Relaxed structures from a DFT study of F on O's site in amorphous In-Ga-Zn oxide (In:Ga:Zn = 4:2:3)

They can include metastable forms and reference structures, such as a clean host or a free molecule. Learned potentials proposed many of the starting structures, and made any amorphous part.

A periodic cell (FGa16In32O95Zn24, charge -1), relaxed in HSE06:
168
Lattice="13.0016 0 0 0 13.0016 0 0 0 13.0016" pbc="T T T"
In 5.271 1.89 0.136
O 7.841 8.649 0.266
In 7.552 10.674 0.263
O 1.487 12.637 0.558
O 12.407 1.749 0.717
O 3.379 2.457 0.745
O 9.728 6.331 0.709
Zn 9.557 4.4 0.825
O 4.405 7.924 0.827
O 11.157 11.976 0.89
Ga 2.283 3.888 0.977
O 5.775 5.086 0.968
Ga 4.244 9.726 1.133
O 2.873 5.586 1.198
O 12.619 7.239 1.317
Zn 1.514 6.998 1.396
O 5.7 10.78 1.402
Zn 12.719 12.933 1.379
O 10.667 9.392 1.473
Ga 4.508 6.281 1.623
O 6.105 1.059 1.772
In 8.128 1.056 1.923
In 8.841 7.788 1.902
Ga 12.559 3.005 2.024
O 8.204 11.743 1.982
O 11.083 4.097 2.091
O 2.848 10.335 2.124
O 8.359 3.319 2.178
Zn 2.117 12.097 2.31
Zn 5.189 12.456 2.286
O 1.184 3.715 2.422
Zn 10.006 11.095 2.404
Ga 11.969 8.468 2.46
In 6.767 4.55 2.85
O 7.568 6.513 2.945
O 3.483 0.138 3.081
O 2.2 7.501 3.227
O 9.588 0.949 3.312
Zn 11.139 5.683 3.294
O 0.39 12.401 3.295
O 4.902 6.165 3.409
O 10.655 7.543 3.397
O 8.7 9.346 3.421
Zn 2.025 9.346 3.526
O 0.039 9.539 3.481
Zn 3.932 1.947 3.702
In 10.074 2.949 3.693
O 12.321 2.39 3.788
O 5.421 3.157 3.796
In 7.279 10.78 3.823
O 5.697 12.043 4.122
O 10.705 11.291 4.217
O 12.816 5.644 4.258
Ga 12.507 11.09 4.316
Zn 0.616 0.966 4.505
O 9.873 4.819 4.537
In 0.864 3.909 4.581
In 6.511 7.167 4.597
O 2.18 2.314 4.707
In 3.31 6.641 4.683
O 6.182 9.232 4.687
In 9.793 8.567 5.037
In 3.746 12.195 5.028
O 6.983 4.773 5.099
O 2.945 10.202 5.117
In 9.933 0.004 5.214
O 8.032 12.017 5.445
O 4.576 1.119 5.504
Ga 5.985 3.232 5.558
Zn 6.393 0.153 5.74
O 10.014 2.125 5.661
O 2.224 5.225 5.682
Ga 8.652 5.244 5.804
O 8.391 7.136 5.82
O 12.203 0.392 5.898
In 0.016 6.726 5.9
O 4.836 7.288 5.954
O 1.941 12.977 5.989
O 12.886 10.754 6.127
O 11.527 8.103 6.196
In 5.077 9.573 6.369
O 12.896 3.362 6.471
In 2.929 1.783 6.628
O 6.992 1.958 6.558
Ga 11.659 2.056 6.557
O 1.571 7.902 6.589
Ga 2.079 9.677 6.667
O 5.105 11.709 6.793
O 9.463 9.647 6.853
O 4.813 3.488 6.974
Ga 0.564 12.3 7.039
Zn 3.288 4.651 7.167
Zn 8.565 11.361 7.291
O 9.55 0.059 7.404
O 8.899 4.394 7.374
In 8.891 2.293 7.525
In 11.64 9.705 7.559
O 3.559 9.268 7.763
O 12.875 5.952 7.887
Zn 5.313 7.067 7.9
In 8.31 8.031 7.896
O 6.363 8.921 7.884
O 1.623 10.915 7.946
O 2.175 3.159 8.075
O 7.042 6.365 8.216
O 10.911 2.207 8.251
O 3.76 0.94 8.396
In 0.275 3.962 8.447
O 3.722 6.096 8.44
O 0.008 0.162 8.533
Ga 4.84 12.455 8.462
In 5.712 2.39 8.6
In 1.691 7.157 8.631
In 11.115 7.02 8.705
In 10.936 0.222 9.054
O 6.263 0.432 9.101
O 12.848 8.365 9.137
O 8.045 10.959 9.105
O 11.076 10.969 9.112
In 8.131 5.088 9.314
Ga 2.772 10.246 9.321
O 7.67 2.981 9.372
Zn 2.825 2.088 9.706
O 4.445 11.107 9.68
O 10.058 5.616 9.764
In 6.414 9.768 9.825
O 4.331 3.345 9.929
O 1.764 5.378 9.917
Ga 3.609 5.029 9.995
O 2.461 8.522 10.062
O 8.263 8.474 10.084
Zn 7.634 12.543 10.141
O 12.467 3.501 10.239
In 9.747 9.87 10.286
Zn 0.67 12.618 10.26
O 9.224 0.623 10.398
O 1.544 10.966 10.633
Zn 10.934 4.423 10.881
O 1.677 1.263 10.977
O 5.596 8.338 11.02
O 11.931 0.423 11.098
In 0.442 8.899 11.12
O 7.359 5.68 11.262
In 8.319 2.382 11.351
O 4.358 5.726 11.511
F 12.153 6.039 11.543
O 6.693 11.297 11.472
O 11.215 8.775 11.605
Zn 1.118 5.612 11.746
Zn 7.375 7.59 11.671
In 3.72 7.896 11.747
Zn 4.749 11.568 11.674
In 12.984 2.249 11.757
O 6.445 3.107 12.045
O 9.856 3.489 12.125
Ga 5.963 4.922 12.124
O 9.634 10.959 12.075
O 4.363 0.325 12.205
In 10.241 0.007 12.261
O 1.662 7.419 12.315
O 3.6 10.132 12.422
O 1.075 3.904 12.595
Zn 1.823 10.964 12.63
Zn 2.602 0.932 12.695
O 0.124 10.069 12.828
O 8.556 0.973 12.931
Zn 11.2 7.188 12.874
Ga 11.283 10.223 12.937

A periodic cell (Ga16In32O96Zn24), relaxed in r2SCAN:
168
Lattice="13.0016 0 0 0 13.0016 0 0 0 13.0016" pbc="T T T"
Zn 11.38 6.629 0.022
Ga 11.269 10.389 0.082
In 5.147 1.886 0.167
O 7.856 8.631 0.281
In 7.396 10.624 0.346
O 1.326 12.54 0.598
O 3.231 2.438 0.729
Zn 9.611 4.212 0.672
O 9.703 6.178 0.667
O 12.402 1.762 0.788
Ga 2.219 3.925 1.005
O 5.796 5.078 1.031
O 4.444 7.925 0.967
O 11.063 12.022 0.999
Ga 4.155 9.713 1.243
O 2.927 5.554 1.28
O 10.668 9.333 1.447
Zn 1.554 6.935 1.472
O 12.628 7.069 1.456
O 5.628 10.751 1.547
Zn 12.623 12.995 1.533
Ga 4.54 6.264 1.734
O 6.034 1.048 1.787
In 8.841 7.707 1.878
In 8.072 1.007 1.967
O 8.149 11.732 1.993
Ga 12.565 3.042 2.076
O 8.382 3.251 2.116
O 11.056 4.09 2.071
O 2.755 10.335 2.212
Zn 5.077 12.484 2.312
Zn 2.027 12.094 2.355
O 1.165 3.777 2.495
Ga 11.939 8.396 2.477
Zn 9.878 10.968 2.526
In 6.829 4.508 2.857
O 7.529 6.513 2.956
O 3.383 0.178 3.093
Zn 11.081 5.657 3.303
O 2.125 7.486 3.273
O 9.567 0.923 3.36
O 10.56 7.517 3.371
O 8.643 9.383 3.356
O 0.305 12.401 3.372
O 4.846 6.158 3.529
O 12.995 9.524 3.45
Zn 1.972 9.32 3.61
Zn 3.886 1.974 3.738
In 10.069 2.921 3.724
O 12.291 2.393 3.834
O 5.428 3.124 3.798
In 7.14 10.75 3.826
O 5.592 12.057 4.144
O 12.704 5.614 4.349
O 10.661 11.212 4.31
Ga 12.471 11.03 4.369
O 9.793 4.804 4.519
Zn 0.547 0.977 4.578
In 6.456 7.129 4.647
O 2.151 2.345 4.74
In 0.829 3.929 4.661
In 3.212 6.676 4.774
O 6.113 9.203 4.755
In 9.702 8.632 5.016
O 6.956 4.795 5.108
In 3.65 12.21 5.06
O 2.906 10.2 5.181
In 9.918 0.006 5.261
O 7.963 12.062 5.397
O 4.504 1.127 5.546
Ga 5.972 3.245 5.562
Zn 6.32 0.169 5.704
O 10.025 2.158 5.749
O 2.171 5.222 5.796
Ga 8.628 5.25 5.838
O 8.377 7.139 5.861
O 1.825 0.023 5.984
O 12.1 0.397 6.015
In 12.886 6.769 5.957
O 4.768 7.269 6.048
O 11.47 8.226 6.08
O 12.975 10.707 6.168
O 1.532 7.939 6.417
In 4.876 9.515 6.401
O 6.937 1.921 6.515
O 12.912 3.322 6.603
In 2.858 1.791 6.67
Ga 11.612 2.091 6.731
Ga 1.834 9.786 6.662
O 9.262 9.716 6.79
O 4.983 11.662 6.818
O 4.871 3.54 7.02
Ga 0.489 12.354 7.11
Zn 3.366 4.681 7.175
Zn 8.4 11.425 7.228
O 9.449 0.107 7.439
O 8.809 4.358 7.394
In 8.763 2.254 7.527
In 11.546 9.579 7.651
O 3.289 9.161 7.832
O 12.934 6.024 7.94
In 8.251 8.132 7.902
O 6.2 8.914 7.925
Zn 5.363 7.043 7.955
O 1.675 11.093 7.982
O 2.297 3.199 8.14
O 7.107 6.419 8.261
O 3.685 0.935 8.449
O 10.752 2.293 8.463
In 0.486 4.09 8.488
O 3.789 6.093 8.498
In 1.937 7.334 8.505
Ga 4.762 12.445 8.471
O 12.955 0.299 8.577
In 5.641 2.395 8.648
O 10.26 8.301 8.826
O 7.881 11.012 9.041
O 11.05 11.059 9.046
In 10.863 0.194 9.088
O 6.19 0.43 9.116
O 0.026 8.479 9.065
O 7.613 2.959 9.41
In 8.115 5.083 9.361
In 11.546 6.787 9.385
Ga 2.692 10.29 9.378
O 10.11 5.385 9.745
O 4.405 11.09 9.713
Zn 2.813 2.073 9.808
O 1.781 5.484 9.936
In 6.258 9.762 9.862
O 4.309 3.337 10.034
In 9.535 10.01 10.047
Zn 10.692 3.61 10.092
Ga 3.596 5.034 10.067
O 2.519 8.549 10.202
O 8.054 8.581 10.166
Zn 7.505 12.539 10.19
O 12.585 3.67 10.26
Zn 0.636 12.704 10.289
O 9.145 0.526 10.42
O 1.554 11.087 10.678
O 11.88 0.51 11.128
O 1.598 1.34 11.056
In 0.592 8.65 11.146
O 5.556 8.338 11.151
O 7.368 5.663 11.313
In 8.204 2.289 11.388
O 12.289 6.883 11.369
O 6.624 11.3 11.533
O 4.367 5.699 11.585
Zn 0.934 5.667 11.697
Zn 7.332 7.581 11.701
Zn 4.642 11.544 11.727
In 12.891 2.358 11.822
O 9.949 3.261 11.93
In 3.74 7.837 11.895
O 9.87 10.843 11.94
O 6.395 3.084 12.112
Ga 5.965 4.909 12.188
In 10.206 0.018 12.274
O 4.236 0.291 12.259
O 1.761 7.366 12.491
O 3.52 10.125 12.528
O 12.938 9.915 12.627
Zn 1.707 10.918 12.625
O 0.89 4.052 12.716
Zn 2.458 0.86 12.768
O 8.466 0.875 12.957
